Relaxed point defects in WSe4HfCl2 (C2)

Each is one defect in a periodic cell, named by the atoms that it adds and removes. Nearby atoms may have rearranged, and its site needn't be the most stable one. Unless it was free, the lattice is the bulk crystal's, which may come from another functional.

Cl in place of one Hf atom (Cl25Hf11Se48W12, charge -3), loosely relaxed in r2SCAN+rVV10:
96
Lattice="-9.8027 -5.8771 0.0111 -9.8027 5.8771 0.0111 2.5949 0 -19.7535" pbc="T T T"
W -7.236 -5.846 -19.732
W -8.869 -2.909 -19.727
W -5.599 -2.904 -19.74
W -2.334 -2.909 -19.738
W -13.777 0.037 -19.732
W -10.505 0.036 -19.73
W -7.233 0.04 -19.733
W -3.969 0.037 -19.74
W -0.695 0.037 -19.742
W -8.87 2.969 -19.73
W -5.603 2.973 -19.734
Se -10.501 -3.895 -18.069
Se -7.227 -3.893 -18.078
Se -15.402 -0.958 -18.062
Se -12.149 -0.965 -18.086
Se -8.864 -0.955 -18.076
Se -5.605 -0.961 -18.084
Se -2.329 -0.956 -18.089
Se -13.769 1.98 -18.066
Se -10.503 1.981 -18.07
Se -7.232 1.984 -18.067
Se -3.964 1.986 -18.085
Se -8.872 4.911 -18.075
Se -10.619 -0.212 -15.223
Se -4 -0.019 -15.208
Se -7.486 -5.612 -15.115
Cl -8.938 2.426 -14.853
Cl -11.949 3.284 -14.656
Cl -4.809 3.289 -14.617
Cl -11.467 -3.559 -14.474
Cl -5.274 -3.392 -14.5
Cl -8.368 -2.425 -14.421
Se -12.531 -0.127 -13.896
Se -5.925 0.115 -13.893
Se -8.744 5.351 -13.387
Hf -10.652 1.716 -13.161
Hf -10.468 -1.728 -13.056
Hf -4.056 -1.687 -13.089
Hf -3.916 1.721 -13.033
Hf -7.187 -4.184 -12.881
Cl -7.377 3.811 -12.567
Se -1.987 -0.087 -12.351
Se -8.635 0.158 -12.268
Se -15.16 0.057 -11.953
Cl -12.926 2.321 -11.753
Cl -9.304 -3.414 -11.59
Cl -6.143 -2.265 -11.621
Cl -12.419 -2.605 -11.545
Cl -10.045 3.223 -11.395
Cl -5.625 2.338 -11.336
Se -10.559 -0.06 -10.954
Se -3.794 -0.184 -10.9
Se -16.685 0.63 -10.349
Se 0.244 -0.017 -9.01
Se -13.014 -0.006 -8.843
Se -6.452 -0.007 -8.827
Cl -7.716 -3.249 -8.185
Cl -4.415 -2.555 -8.178
Cl -10.936 -2.493 -8.206
Cl -10.936 2.469 -8.201
Cl -4.358 2.505 -8.16
Cl -7.632 3.295 -8.239
Se -1.893 -0.011 -7.553
Se -14.931 -0.021 -7.47
Se -8.377 0.007 -7.502
Hf -9.714 4.187 -6.851
Hf -9.745 -4.208 -6.821
Hf -12.977 -1.719 -6.717
Hf -6.432 -1.694 -6.679
Hf -12.98 1.699 -6.723
Hf -6.418 1.705 -6.711
Se -17.563 0.001 -5.961
Se -11.024 -0.012 -5.888
Se -4.424 -0.009 -5.892
Cl -8.497 2.569 -5.27
Cl -11.76 3.333 -5.254
Cl -11.761 -3.356 -5.24
Cl -5.231 -3.373 -5.208
Cl -8.516 -2.574 -5.233
Cl -5.228 3.352 -5.202
Se 0.082 -0.02 -4.693
Se -12.967 -0.008 -4.592
Se -6.495 0.009 -4.608
Se -3.294 1.98 -1.65
Se -9.834 -3.895 -1.634
Se -6.566 -3.893 -1.647
Se -14.737 -0.955 -1.633
Se -11.458 -0.964 -1.623
Se -8.202 -0.954 -1.639
Se -4.923 -0.962 -1.635
Se -1.664 -0.959 -1.646
Se -13.1 1.986 -1.63
Se -9.834 1.983 -1.64
Se -6.568 1.986 -1.641
Se -8.197 4.914 -1.635
W -14.73 -2.908 0.017

Cl in place of one Hf atom (Cl25Hf11Se48W12, charge -2, atomic moments summing to 0.7 μB), loosely relaxed in r2SCAN+rVV10:
96
Lattice="-9.8027 -5.8771 0.0111 -9.8027 5.8771 0.0111 2.5949 0 -19.7535" pbc="T T T"
W -7.236 -5.851 -19.737
W -8.872 -2.913 -19.733
W -2.337 -2.915 -19.743
W -10.506 0.031 -19.736
W -7.234 0.036 -19.74
W -0.697 0.033 -19.746
W -8.87 2.963 -19.736
W -5.605 2.967 -19.738
Se -10.502 -3.9 -18.075
Se -7.226 -3.895 -18.089
Se -15.402 -0.963 -18.071
Se -12.149 -0.97 -18.092
Se -8.864 -0.96 -18.085
Se -5.606 -0.966 -18.094
Se -2.33 -0.961 -18.094
Se -13.77 1.975 -18.073
Se -10.504 1.976 -18.077
Se -7.233 1.978 -18.074
Se -3.963 1.982 -18.091
Se -8.873 4.905 -18.084
Se -7.472 -5.612 -15.159
Se -10.604 -0.221 -15.222
Se -4.022 -0.006 -15.203
Cl -8.927 2.411 -14.849
Cl -11.937 3.306 -14.637
Cl -4.838 3.308 -14.609
Cl -11.489 -3.547 -14.471
Cl -5.276 -3.364 -14.537
Cl -8.39 -2.433 -14.43
Se -12.515 -0.106 -13.898
Se -5.94 0.119 -13.875
Se -8.767 5.37 -13.448
Hf -10.635 1.711 -13.168
Hf -10.475 -1.727 -13.05
Hf -4.061 -1.682 -13.089
Hf -3.946 1.737 -13.03
Hf -7.197 -4.169 -12.947
Cl -7.39 3.856 -12.614
Se -2.015 -0.056 -12.35
Se -8.623 0.151 -12.248
Se -15.121 -0.009 -12.081
Cl -12.926 2.324 -11.738
Cl -9.285 -3.423 -11.587
Cl -6.141 -2.291 -11.644
Cl -12.427 -2.6 -11.534
Cl -10.022 3.226 -11.396
Cl -5.643 2.368 -11.329
Se -3.807 -0.196 -10.879
Se -10.556 -0.062 -10.948
Se -16.641 0.556 -10.501
Se 0.1 -0.014 -8.914
Se -13.007 -0.002 -8.828
Se -6.459 0.001 -8.839
Cl -7.697 -3.301 -8.174
Cl -10.923 -2.514 -8.178
Cl -4.411 -2.549 -8.174
Cl -10.932 2.5 -8.173
Cl -4.357 2.509 -8.154
Cl -7.642 3.34 -8.22
Se -1.833 -0.004 -7.565
Se -14.911 -0.015 -7.46
Se -8.382 0.008 -7.509
Hf -9.699 4.162 -6.767
Hf -9.714 -4.173 -6.743
Hf -12.967 -1.716 -6.699
Hf -6.444 -1.707 -6.701
Hf -12.973 1.707 -6.702
Hf -6.434 1.722 -6.728
Se -17.558 0.001 -5.916
Se -11.019 -0.004 -5.87
Se -4.492 -0.001 -5.883
Cl -11.751 -3.365 -5.216
Cl -5.223 -3.348 -5.203
Cl -8.498 -2.543 -5.208
Cl -8.484 2.543 -5.239
Cl -5.22 3.339 -5.202
Cl -11.759 3.356 -5.225
Se -12.963 -0.004 -4.577
Se -6.448 0.007 -4.601
Se 0.1 -0.017 -4.644
Se -6.565 -3.9 -1.651
Se -3.296 1.975 -1.653
Se -9.835 -3.898 -1.635
Se -14.738 -0.959 -1.636
Se -11.459 -0.97 -1.626
Se -8.201 -0.957 -1.644
Se -4.923 -0.968 -1.635
Se -1.666 -0.964 -1.646
Se -13.102 1.981 -1.632
Se -9.835 1.978 -1.643
Se -6.569 1.983 -1.642
Se -8.197 4.907 -1.635
W -14.73 -2.912 0.012
W -8.192 -2.909 0.005
W -16.371 0.032 0.016
W -6.564 0.032 0.009

Cl in place of one W atom (Cl25Hf12Se48W11, charge +1), relaxed in r2SCAN+rVV10:
96
Lattice="-9.8027 -5.8771 0.0111 -9.8027 5.8771 0.0111 2.5949 0 -19.7535" pbc="T T T"
W -8.843 -3.06 -19.737
W -12.023 -2.887 -19.725
W -13.609 0.009 -19.715
W -10.404 0.004 -19.727
W -0.662 -0.025 -19.736
W -3.871 0.183 -19.742
W -12.054 2.857 -19.703
W -8.791 2.909 -19.73
W -5.541 3.014 -19.734
W -7.271 5.794 -19.733
Se -8.736 -0.992 -18.102
Se -2.298 -1.017 -18.105
Se -15.307 -0.932 -18.082
Se -10.394 1.916 -18.053
Se -3.867 2.099 -18.07
Se -8.874 4.809 -18.056
Se -7.253 -4.153 -18.043
Se -10.447 -3.96 -18.045
Se -12 -0.984 -18.048
Se -5.399 -0.674 -18.013
Se -13.647 1.911 -18.043
Se -7.147 2.022 -18.035
Se -17.076 0.005 -15.162
Se -3.992 -0.006 -15.172
Se -10.516 -0.014 -15.136
Cl -11.744 -3.352 -14.529
Cl -5.21 -3.354 -14.544
Cl -8.473 -2.538 -14.535
Cl -8.475 2.517 -14.536
Cl -11.737 3.332 -14.533
Cl -5.21 3.336 -14.55
Se -5.918 -0.009 -13.853
Se 0.608 -0.012 -13.858
Se -12.462 -0.01 -13.845
Hf -7.257 -4.16 -13.039
Hf -10.521 -1.727 -13.024
Hf -3.986 -1.739 -13.046
Hf -10.523 1.709 -13.025
Hf -3.988 1.72 -13.039
Hf -7.256 4.141 -13.041
Se -15.115 -0.011 -12.262
Se -2.047 -0.009 -12.272
Se -8.573 -0.009 -12.232
Cl -9.307 -3.368 -11.559
Cl -12.577 -2.533 -11.552
Cl -6.038 -2.533 -11.567
Cl -12.578 2.515 -11.555
Cl -6.041 2.513 -11.568
Cl -9.306 3.349 -11.562
Se -17.013 -0.013 -10.899
Se -10.487 -0.009 -10.892
Se -3.945 -0.011 -10.912
Se -13.1 -0.023 -8.843
Se -6.558 -0.027 -8.839
Se -0.014 -0.022 -8.846
Cl -7.733 -3.377 -8.173
Cl -11.001 -2.549 -8.183
Cl -4.469 -2.547 -8.188
Cl -11.004 2.5 -8.185
Cl -4.47 2.504 -8.192
Cl -7.736 3.331 -8.183
Se -15.005 -0.025 -7.49
Se -8.46 -0.025 -7.484
Se -1.928 -0.024 -7.507
Hf -9.788 -4.175 -6.702
Hf -13.053 -1.742 -6.709
Hf -6.514 -1.748 -6.701
Hf -13.059 1.695 -6.708
Hf -6.515 1.7 -6.713
Hf -9.79 4.126 -6.71
Se -17.658 -0.023 -5.87
Se -11.11 -0.021 -5.905
Se -4.568 -0.021 -5.916
Cl -11.834 -3.368 -5.207
Cl -5.296 -3.374 -5.209
Cl -8.569 -2.553 -5.196
Cl -8.563 2.506 -5.208
Cl -11.836 3.318 -5.205
Cl -5.298 3.325 -5.211
Se -13.039 -0.031 -4.59
Se -6.488 -0.016 -4.581
Se 0.006 -0.028 -4.597
Se -7.988 -0.611 -1.759
Se -9.89 -4.169 -1.699
Se -1.676 -1.062 -1.664
Se -3.261 1.911 -1.666
Se -9.757 2.04 -1.684
Se -6.466 2.11 -1.65
Se -6.482 -3.948 -1.586
Se -14.604 -0.974 -1.643
Se -11.35 -0.992 -1.622
Se -4.894 -1.037 -1.599
Se -13.015 1.924 -1.636
Se -8.097 4.946 -1.614
Cl -9.092 -2.284 -0.027
W -9.68 0.169 0.005

Cl in place of one W atom (Cl25Hf12Se48W11, charge +3), loosely relaxed in r2SCAN+rVV10:
96
Lattice="-9.8027 -5.8771 0.0111 -9.8027 5.8771 0.0111 2.5949 0 -19.7535" pbc="T T T"
W -7.162 -4.709 -19.723
W -12.096 -1.869 -19.722
W -8.888 -1.935 -19.722
W -2.239 -1.841 -19.708
W -10.473 0.973 -19.731
W -13.654 1.143 -19.716
W -3.782 1.063 -19.653
W -0.624 1.075 -19.728
W -8.721 4.192 -19.734
W -5.496 4.211 -19.74
W -5.427 -1.928 -19.646
Se -12.093 0.073 -18.065
Se 1.01 0.188 -18.065
Se -10.358 3.024 -18.082
Se -3.907 3.052 -18.068
Se -10.496 -2.898 -18.044
Se -3.793 -2.878 -18.013
Se -7.157 -2.816 -18.039
Se -8.903 -0.137 -18.026
Se -5.471 0.086 -18.023
Se -2.169 0.058 -18.015
Se -15.293 0.24 -18.05
Se -7.026 3.386 -17.996
Se -4.26 -0.415 -15.756
Se -10.615 -0.593 -15.197
Se -7.361 5.288 -15.219
Cl -5.357 -3.954 -14.662
Cl -2.086 2.014 -14.691
Cl -5.378 2.819 -14.697
Cl -8.586 -3.101 -14.592
Cl -8.605 1.931 -14.611
Cl -11.942 2.704 -14.64
Se -5.896 -0.621 -14.102
Se 0.454 -0.58 -14.01
Se -12.572 -0.591 -13.914
Hf -4.143 1.247 -13.252
Hf -7.415 -4.76 -13.109
Hf -4.121 -2.481 -13.101
Hf -10.634 -2.313 -13.092
Hf -10.629 1.119 -13.094
Hf -7.417 3.579 -13.121
Se -2.287 -0.602 -12.687
Se -15.249 -0.592 -12.311
Se -8.689 -0.589 -12.284
Cl -12.715 -3.16 -11.659
Cl -6.18 -3.086 -11.674
Cl -6.174 1.898 -11.733
Cl -9.461 -3.984 -11.634
Cl -12.699 1.931 -11.564
Cl -9.474 2.8 -11.649
Se -4.04 -0.571 -11.149
Se -10.616 -0.6 -10.967
Se -7.366 5.28 -10.991
Se -6.402 -0.754 -8.754
Se -12.983 -0.753 -8.733
Se -9.718 5.129 -8.736
Cl -7.6 -4.118 -8.094
Cl -10.873 -3.28 -8.104
Cl -10.88 1.771 -8.093
Cl -4.329 1.758 -8.109
Cl -14.134 2.608 -8.089
Cl -7.597 2.613 -8.104
Se -8.33 -0.752 -7.44
Se -1.791 -0.754 -7.357
Se -14.85 -0.759 -7.335
Hf -9.655 -4.888 -6.619
Hf -12.918 -2.509 -6.618
Hf -6.391 -2.475 -6.624
Hf -12.925 0.995 -6.603
Hf -6.391 0.972 -6.63
Hf -9.649 3.379 -6.618
Se -17.536 -0.753 -5.782
Se -11.005 -0.756 -5.818
Se -4.47 -0.753 -5.77
Cl -11.688 -4.095 -5.101
Cl -8.439 -3.283 -5.12
Cl -14.974 1.783 -5.105
Cl -8.439 1.766 -5.124
Cl -11.693 2.579 -5.1
Cl -5.159 2.584 -5.124
Se -6.436 -0.743 -4.504
Se -9.648 5.081 -4.468
Se -12.888 -0.763 -4.448
Se -11.512 -0.12 -1.698
Se -1.592 0.198 -1.673
Se -9.634 3.386 -1.744
Se -13.095 -2.907 -1.645
Se -9.718 -2.772 -1.603
Se -6.441 -2.807 -1.629
Se -14.703 0.072 -1.648
Se -4.843 0.081 -1.621
Se -17.887 0.263 -1.631
Se -12.993 3.042 -1.603
Se -6.525 2.986 -1.6
Se -8.203 0.143 -1.252
Cl -10.687 1.723 0.008

Cl in place of one W atom (Cl25Hf12Se48W11, charge -1), relaxed in r2SCAN+rVV10:
96
Lattice="-9.8027 -5.8771 0.0111 -9.8027 5.8771 0.0111 2.5949 0 -19.7535" pbc="T T T"
W -8.993 -2.794 -19.68
Cl -7.204 -1.097 -19.73
W -10.579 0.064 -19.674
W -8.789 3.149 -19.726
Se -4.015 2.03 -18.154
Se -7.176 -3.75 -18.113
Se -12.252 -0.916 -18.081
Se -5.31 -0.885 -18.091
Se -2.218 -0.898 -18.116
Se -15.4 -0.811 -18.078
Se 0.981 -0.799 -18.083
Se -13.701 2.071 -18.077
Se -10.422 2.069 -18.087
Se -7.216 2.144 -18.117
Se -10.551 -3.836 -18.035
Se -9.222 -0.942 -17.825
Se -10.652 -0.103 -15.171
Se -17.073 -0.061 -15.127
Se -3.991 -0.064 -15.136
Cl -11.787 -3.406 -14.503
Cl -5.229 -3.414 -14.511
Cl -8.505 -2.592 -14.525
Cl -8.515 2.459 -14.526
Cl -11.769 3.283 -14.512
Cl -5.231 3.287 -14.519
Se 0.574 -0.06 -13.865
Se -5.957 -0.062 -13.847
Se -12.524 -0.037 -13.735
Hf -7.288 -4.222 -13.028
Hf -10.563 -1.769 -13.03
Hf -4.016 -1.773 -13.023
Hf -10.555 1.648 -13.027
Hf -4.022 1.656 -13.02
Hf -7.291 4.097 -13.037
Se -8.596 -0.065 -12.274
Se -15.142 -0.065 -12.197
Se -2.066 -0.057 -12.226
Cl -9.338 -3.408 -11.557
Cl -6.077 2.464 -11.553
Cl -9.336 3.287 -11.555
Cl -12.601 -2.599 -11.526
Cl -6.071 -2.587 -11.55
Cl -12.592 2.492 -11.523
Se -17.084 -0.065 -10.893
Se -10.497 -0.059 -10.884
Se -3.994 -0.059 -10.887
Se -13.023 -0.058 -8.839
Se -6.508 -0.059 -8.847
Se 0.076 -0.065 -8.844
Cl -7.672 -3.404 -8.178
Cl -10.94 -2.583 -8.183
Cl -4.409 -2.601 -8.202
Cl -10.934 2.462 -8.178
Cl -4.42 2.495 -8.206
Cl -7.673 3.286 -8.18
Se -14.947 -0.056 -7.496
Se -8.413 -0.065 -7.457
Se -1.87 -0.064 -7.542
Hf -9.723 -4.221 -6.71
Hf -12.995 -1.773 -6.703
Hf -6.447 -1.768 -6.7
Hf -6.455 1.647 -6.703
Hf -12.989 1.656 -6.705
Hf -9.719 4.098 -6.7
Se -4.486 -0.035 -5.996
Se -17.584 -0.059 -5.873
Se -11.052 -0.061 -5.882
Cl -11.781 -3.416 -5.223
Cl -5.222 -3.404 -5.223
Cl -8.506 -2.594 -5.21
Cl -8.496 2.461 -5.209
Cl -11.779 3.291 -5.213
Cl -5.242 3.282 -5.215
Se -13.018 -0.066 -4.59
Se -6.359 -0.107 -4.557
Se 0.063 -0.059 -4.612
Se -7.802 -0.939 -1.916
Se -6.461 -3.834 -1.707
Se -4.764 -0.915 -1.66
Se -17.992 -0.799 -1.66
Se -1.613 -0.808 -1.667
Se -6.586 2.068 -1.656
Se -3.306 2.073 -1.664
Se -9.833 -3.745 -1.626
Se -14.792 -0.897 -1.625
Se -11.689 -0.882 -1.642
Se -12.994 2.029 -1.587
Se -9.794 2.15 -1.634
W -8.015 -2.793 -0.059
W -6.433 0.066 -0.065
W -9.803 -5.709 0.005
W -14.754 -2.857 0.014
W -4.851 -2.857 -0.003
W -16.382 0.152 0.005
W -3.225 0.151 0.005
W -8.217 3.148 -0.02

Cl in place of one W atom (Cl25Hf12Se48W11, charge -3), relaxed in r2SCAN+rVV10:
96
Lattice="-9.8027 -5.8771 0.0111 -9.8027 5.8771 0.0111 2.5949 0 -19.7535" pbc="T T T"
W -9.007 -2.784 -19.682
Cl -7.204 -1.095 -19.651
W -10.6 0.055 -19.674
W -8.799 3.165 -19.722
Se -7.189 -3.748 -18.111
Se -12.285 -0.903 -18.081
Se -5.298 -0.862 -18.066
Se -2.227 -0.9 -18.124
Se -15.424 -0.8 -18.08
Se 0.96 -0.784 -18.082
Se -4.026 2.043 -18.147
Se -13.71 2.08 -18.079
Se -10.43 2.068 -18.089
Se -7.236 2.172 -18.099
Se -10.569 -3.834 -18.041
Se -9.29 -0.965 -17.825
Se -17.105 -0.052 -15.069
Se -3.901 -0.052 -15.077
Se -10.617 -0.054 -14.983
Cl -5.226 -3.429 -14.475
Cl -5.225 3.322 -14.481
Cl -11.751 -3.334 -14.382
Cl -8.507 -2.603 -14.42
Cl -8.513 2.494 -14.413
Cl -11.742 3.237 -14.382
Se -6.024 -0.052 -13.84
Se 0.566 -0.053 -13.773
Se -12.491 -0.038 -13.582
Hf -7.281 -4.222 -12.958
Hf -4.028 -1.754 -13.003
Hf -4.031 1.656 -13.002
Hf -7.282 4.116 -12.963
Hf -10.508 -1.712 -12.806
Hf -10.505 1.615 -12.797
Se -15.113 -0.055 -12.174
Se -8.485 -0.054 -12.239
Se -2.082 -0.049 -12.171
Cl -6.071 -2.58 -11.52
Cl -6.074 2.474 -11.52
Cl -9.316 -3.448 -11.448
Cl -12.608 -2.646 -11.441
Cl -12.605 2.551 -11.436
Cl -9.312 3.346 -11.441
Se -4.034 -0.051 -10.871
Se -17.03 -0.054 -10.816
Se -10.626 -0.054 -10.588
Se -12.902 -0.057 -9.127
Se -6.524 -0.06 -8.915
Se 0.132 -0.064 -8.868
Cl -10.919 -2.637 -8.277
Cl -4.419 -2.561 -8.305
Cl -10.913 2.515 -8.269
Cl -4.428 2.451 -8.309
Cl -7.655 -3.405 -8.212
Cl -7.657 3.286 -8.212
Se -1.847 -0.063 -7.607
Se -15.027 -0.059 -7.501
Se -8.416 -0.065 -7.512
Hf -13.023 -1.727 -6.915
Hf -13.018 1.609 -6.914
Hf -6.433 -1.761 -6.768
Hf -6.442 1.64 -6.771
Hf -9.702 -4.228 -6.74
Hf -9.699 4.107 -6.729
Se -11.055 -0.062 -6.069
Se -4.458 -0.037 -6.076
Se -17.519 -0.06 -5.876
Cl -11.789 -3.358 -5.344
Cl -5.198 -3.384 -5.32
Cl -8.496 -2.568 -5.256
Cl -8.49 2.436 -5.253
Cl -11.786 3.236 -5.337
Cl -5.219 3.26 -5.312
Se -12.986 -0.065 -4.741
Se -0.015 -0.055 -4.68
Se -6.321 -0.098 -4.622
Se -7.823 -0.941 -1.94
Se -6.478 -3.822 -1.711
Se -4.796 -0.908 -1.664
Se -18.017 -0.789 -1.668
Se -1.631 -0.801 -1.674
Se -6.6 2.075 -1.66
Se -3.321 2.082 -1.667
Se -9.842 -3.723 -1.623
Se -14.817 -0.887 -1.629
Se -11.7 -0.878 -1.638
Se -12.996 2.026 -1.589
Se -9.804 2.152 -1.62
W -8.02 -2.771 -0.056
W -6.452 0.083 -0.056
W -9.826 -5.7 0.001
W -4.861 -2.856 -0.01
W -14.775 -2.848 0.013
W -16.411 0.164 -0.001
W -3.244 0.153 -0.001
W -8.22 3.156 -0.02

Cl in place of one W atom (Cl25Hf12Se48W11, charge -5, atomic moments summing to 1.5 μB), loosely relaxed in r2SCAN+rVV10:
96
Lattice="-9.8027 -5.8771 0.0111 -9.8027 5.8771 0.0111 2.5949 0 -19.7535" pbc="T T T"
W -7.234 -5.717 -19.734
W -5.468 -2.994 -19.733
W -12.174 -2.886 -19.729
W -8.934 -2.879 -19.721
W -10.498 -0.067 -19.717
W -3.96 -0.104 -19.741
W -13.732 0.026 -19.726
W -0.756 0.149 -19.742
Cl -6.234 0.737 -19.715
W -12.072 2.94 -19.727
W -5.707 3.135 -19.741
W -8.864 3.235 -19.73
Se -7.226 -3.808 -18.086
Se -8.863 -0.952 -18.078
Se -2.298 -0.979 -18.081
Se -15.394 -0.849 -18.059
Se 0.878 -0.723 -18.086
Se -10.407 1.957 -18.119
Se -4.022 1.985 -18.104
Se -10.567 -3.837 -18.041
Se -5.401 -1.272 -17.958
Se -12.156 -0.99 -18.048
Se -13.654 1.909 -18.049
Se -7.394 2.498 -17.914
Se -17.062 -0.056 -14.974
Se -10.518 -0.066 -14.995
Se -3.941 -0.043 -14.995
Cl -11.751 -3.368 -14.367
Cl -5.221 -3.387 -14.391
Cl -8.486 -2.627 -14.374
Cl -8.493 2.514 -14.368
Cl -11.745 3.261 -14.379
Cl -5.221 3.282 -14.388
Se -6.005 -0.052 -13.741
Se 0.543 -0.053 -13.698
Se -12.527 -0.049 -13.681
Hf -7.273 -4.252 -12.852
Hf -10.531 -1.722 -12.85
Hf -4.011 -1.732 -12.9
Hf -10.532 1.615 -12.851
Hf -4.012 1.632 -12.889
Hf -7.273 4.147 -12.853
Se -15.076 -0.052 -12.154
Se -8.528 -0.054 -12.193
Se -2.022 -0.053 -12.16
Cl -9.333 -3.397 -11.418
Cl -12.607 -2.598 -11.427
Cl -6.07 -2.574 -11.443
Cl -12.607 2.498 -11.434
Cl -6.074 2.47 -11.439
Cl -9.335 3.291 -11.419
Se -17.135 -0.053 -10.669
Se -10.621 -0.052 -10.662
Se -4.06 -0.054 -10.735
Se -12.938 -0.051 -9.09
Se 0.137 -0.054 -9.057
Se -6.439 -0.053 -9.027
Cl -7.677 -3.386 -8.309
Cl -10.95 -2.592 -8.323
Cl -4.421 -2.573 -8.324
Cl -10.949 2.491 -8.319
Cl -4.423 2.471 -8.325
Cl -7.678 3.285 -8.305
Se -15.043 -0.051 -7.554
Se -8.461 -0.052 -7.583
Se -1.931 -0.051 -7.593
Hf -9.744 -4.25 -6.879
Hf -13.031 -1.719 -6.905
Hf -6.472 -1.733 -6.862
Hf -13.03 1.616 -6.904
Hf -6.474 1.629 -6.863
Hf -9.744 4.149 -6.871
Se -11.043 -0.052 -6.06
Se -17.547 -0.051 -6.018
Se -4.479 -0.048 -6.041
Cl -11.808 -3.358 -5.384
Cl -5.259 -3.374 -5.365
Cl -8.538 -2.599 -5.365
Cl -8.534 2.492 -5.362
Cl -11.812 3.255 -5.377
Cl -5.265 3.269 -5.364
Se -13.033 -0.058 -4.758
Se -0.008 -0.046 -4.773
Se -6.491 -0.058 -4.738
Se -7.997 -1.256 -1.778
Se -9.985 2.516 -1.833
Se -6.453 -3.962 -1.662
Se -14.743 -0.979 -1.65
Se -1.715 -0.725 -1.65
Se -3.357 2.046 -1.672
Se -9.83 -3.803 -1.62
Se -4.89 -0.984 -1.645
Se -11.426 -0.937 -1.563
Se -13.001 1.948 -1.579
Se -6.624 1.983 -1.622
Se -8.189 5.029 -1.649

Cl in place of one W atom (Cl25Hf12Se48W11, charge -7), relaxed in r2SCAN+rVV10:
96
Lattice="-9.8027 -5.8771 0.0111 -9.8027 5.8771 0.0111 2.5949 0 -19.7535" pbc="T T T"
Cl -4.827 -3.36 -19.739
W -13.589 0.177 -19.732
Se -2.455 -1.065 -18.189
Se -15.387 -0.824 -18.153
Se -10.517 -3.967 -18.088
Se -7.307 -3.981 -18.099
Se -12.028 -1.042 -18.127
Se -8.754 -1.025 -18.088
Se -5.583 -0.804 -18.134
Se -10.377 1.918 -18.127
Se -7.2 2.06 -18.093
Se -3.971 2.084 -18.048
Se -8.957 4.884 -18.04
Se -13.181 1.602 -17.562
Se -10.494 0.001 -14.955
Se -3.955 -0.003 -14.966
Se -17.017 0.001 -14.947
Cl -5.204 3.31 -14.351
Cl -11.742 -3.309 -14.342
Cl -5.208 -3.307 -14.341
Cl -8.474 -2.569 -14.345
Cl -8.474 2.569 -14.345
Cl -11.738 3.309 -14.341
Se -12.536 -0.001 -13.667
Se -5.996 0.003 -13.684
Se 0.541 0 -13.694
Hf -7.26 -4.212 -12.832
Hf -10.53 -1.661 -12.824
Hf -3.996 -1.66 -12.833
Hf -10.533 1.662 -12.824
Hf -3.994 1.662 -12.834
Hf -7.262 4.216 -12.829
Se -15.054 -0.001 -12.15
Se -8.526 -0.001 -12.164
Se -1.987 0 -12.171
Cl -9.336 -3.343 -11.405
Cl -12.602 -2.536 -11.399
Cl -6.07 -2.533 -11.405
Cl -12.604 2.538 -11.4
Cl -6.066 2.538 -11.408
Cl -9.335 3.342 -11.403
Se -17.172 0.002 -10.636
Se -10.636 0.002 -10.632
Se -4.103 0.005 -10.644
Se -12.945 0.005 -9.08
Se -6.421 0.016 -9.085
Se 0.119 0.008 -9.084
Cl -7.713 -3.332 -8.321
Cl -10.981 -2.526 -8.308
Cl -4.443 -2.52 -8.336
Cl -10.979 2.547 -8.313
Cl -4.448 2.547 -8.313
Cl -7.714 3.35 -8.316
Se -15.067 0.008 -7.561
Se -8.536 0.015 -7.558
Se -1.983 0.012 -7.577
Hf -9.782 -4.201 -6.887
Hf -13.057 -1.648 -6.881
Hf -6.527 -1.644 -6.902
Hf -13.058 1.675 -6.9
Hf -6.526 1.673 -6.888
Hf -9.782 4.225 -6.887
Se -4.528 0.014 -6.057
Se -17.578 0.009 -6.032
Se -11.06 0.011 -6.034
Cl -11.851 -3.3 -5.373
Cl -5.309 -3.29 -5.421
Cl -8.578 -2.554 -5.379
Cl -8.576 2.576 -5.371
Cl -11.848 3.323 -5.377
Cl -5.314 3.322 -5.372
Se -13.115 0.027 -4.754
Se -0.021 0.015 -4.774
Se -6.552 0.005 -4.749
Se -15.808 1.596 -2.146
Se -11.36 -1.031 -1.668
Se -1.75 -0.987 -1.718
Se -8.183 -0.782 -1.672
Se -3.316 1.911 -1.666
Se -9.801 2.07 -1.666
Se -6.569 2.096 -1.716
Se -9.9 -3.976 -1.637
Se -5.049 -1.075 -1.574
Se -14.634 -1.038 -1.601
Se -17.98 -0.82 -1.566
Se -12.983 1.92 -1.615
W -11.479 -2.955 0.004
W -12.95 -0.057 0.005
W -3.33 -0.039 -0.007
W -0.196 0.02 -0.005
W -9.821 0.115 -0.01
W -6.626 0.214 -0.013
W -14.768 2.697 0.013
W -4.922 2.895 -0.003
W -11.411 3.023 0
W -8.159 3.038 0
